Relaxed crystal structures

Rb2Zn3SiP4 (C222), relaxed in LAK:
{"group": "C222", "cell": {"a": 5.661, "b": 14.458, "c": 5.643}, "sites": [["Rb", "4k", 0.25, 0.25, 0.2444], ["Zn", "2a", 0, 0, 0], ["Zn", "2b", 0, 0.5, 0], ["Zn", "2c", 0.5, 0, 0.5], ["Si", "2d", 0, 0, 0.5], ["P", "8l", 0.2298, 0.0964, 0.7295]]}

MgZn2P2 (P-3m1), relaxed in LAK:
{"group": "P-3m1", "cell": {"a": 3.962, "c": 6.509}, "sites": [["Mg", "1a", 0, 0, 0], ["Zn", "2d", "1/3", "2/3", 0.6325], ["P", "2d", "1/3", "2/3", 0.2421]]}

Mg2ZnP2 (P2/m), relaxed in LAK:
{"group": "P2/m", "cell": {"a": 7.018, "b": 4.035, "c": 6.524, "beta": 89.91}, "sites": [["Mg", "1a", 0, 0, 0], ["Mg", "1e", 0.5, 0.5, 0], ["Zn", "2m", 0.3343, 0, 0.6343], ["Mg", "2n", 0.8304, 0.5, 0.6388], ["P", "2m", 0.3408, 0, 0.2377], ["P", "2n", 0.8287, 0.5, 0.2407]]}

NaZnP (Pnma), relaxed in LAK:
{"group": "Pnma", "cell": {"a": 7.133, "b": 4.119, "c": 7.279}, "sites": [["Na", "4c", 0.0112, 0.25, 0.6762], ["Zn", "4c", 0.1535, 0.25, 0.0766], ["P", "4c", 0.7921, 0.25, 0.1059]]}

NaZnP (P-62m), relaxed in LAK:
{"group": "P-62m", "cell": {"a": 6.599, "c": 4.239}, "sites": [["Na", "3g", 0.5769, 0, 0.5], ["Zn", "3f", 0.2708, 0, 0], ["P", "2c", "1/3", "2/3", 0], ["P", "1b", 0, 0, 0.5]]}
